Relaxed crystal structures

RbGeI3 (Pm-3m), relaxed in r2SCAN:
{"group": "Pm-3m", "cell": {"a": 5.906}, "sites": [["Rb", "1a", 0, 0, 0], ["Ge", "1b", 0.5, 0.5, 0.5], ["I", "3c", 0, 0.5, 0.5]]}

CsGeI3 (R3m), relaxed in r2SCAN:
{"group": "R3m", "cell": {"a": 8.443, "c": 10.825}, "sites": [["Cs", "3a", 0, 0, 0], ["Ge", "3a", 0, 0, 0.4659], ["I", "9b", 0.1637, 0.3274, 0.3405]]}

CsGeBr3 (R3m), relaxed in r2SCAN:
{"group": "R3m", "cell": {"a": 7.938, "c": 10.089}, "sites": [["Cs", "3a", 0, 0, 0], ["Ge", "3a", 0, 0, 0.4747], ["Br", "9b", 0.1584, 0.3168, 0.3453]]}

CsSnBr3 (Pm-3m), relaxed in r2SCAN:
{"group": "Pm-3m", "cell": {"a": 5.826}, "sites": [["Cs", "1a", 0, 0, 0], ["Sn", "1b", 0.5, 0.5, 0.5], ["Br", "3c", 0, 0.5, 0.5]]}

CsSnCl3 (Pm-3m), relaxed in r2SCAN:
{"group": "Pm-3m", "cell": {"a": 5.565}, "sites": [["Cs", "1a", 0, 0, 0], ["Sn", "1b", 0.5, 0.5, 0.5], ["Cl", "3c", 0, 0.5, 0.5]]}

CsGeBr3 (Amm2), relaxed in r2SCAN:
{"group": "Amm2", "cell": {"a": 5.556, "b": 7.936, "c": 8.139}, "sites": [["Cs", "2a", 0, 0, 0], ["Ge", "2b", 0.5, 0, 0.4734], ["Br", "2a", 0, 0, 0.5049], ["Br", "4e", 0.5, 0.237, 0.2662]]}

CsSiBr3 (R3m), relaxed in r2SCAN:
{"group": "R3m", "cell": {"a": 7.902, "c": 10.109}, "sites": [["Cs", "3a", 0, 0, 0], ["Si", "3a", 0, 0, 0.4733], ["Br", "9b", 0.1527, 0.3054, 0.3517]]}

RbGeBr3 (R3m), relaxed in r2SCAN:
{"group": "R3m", "cell": {"a": 7.753, "c": 10.413}, "sites": [["Rb", "3a", 0, 0, 0], ["Ge", "3a", 0, 0, 0.5124], ["Br", "9b", 0.1619, 0.3238, 0.3875]]}

RbGeI3 (R3m), relaxed in r2SCAN:
{"group": "R3m", "cell": {"a": 8.333, "c": 11.028}, "sites": [["Rb", "3a", 0, 0, 0], ["Ge", "3a", 0, 0, 0.5059], ["I", "9b", 0.1652, 0.3304, 0.3824]]}

CsSnBr3 (R3c), relaxed in r2SCAN:
{"group": "R3c", "cell": {"a": 8.451, "c": 19.474}, "sites": [["Cs", "6a", 0, 0, 0], ["Sn", "6a", 0, 0, 0.2533], ["Br", "18b", 0.0259, 0.455, 0.4999]]}
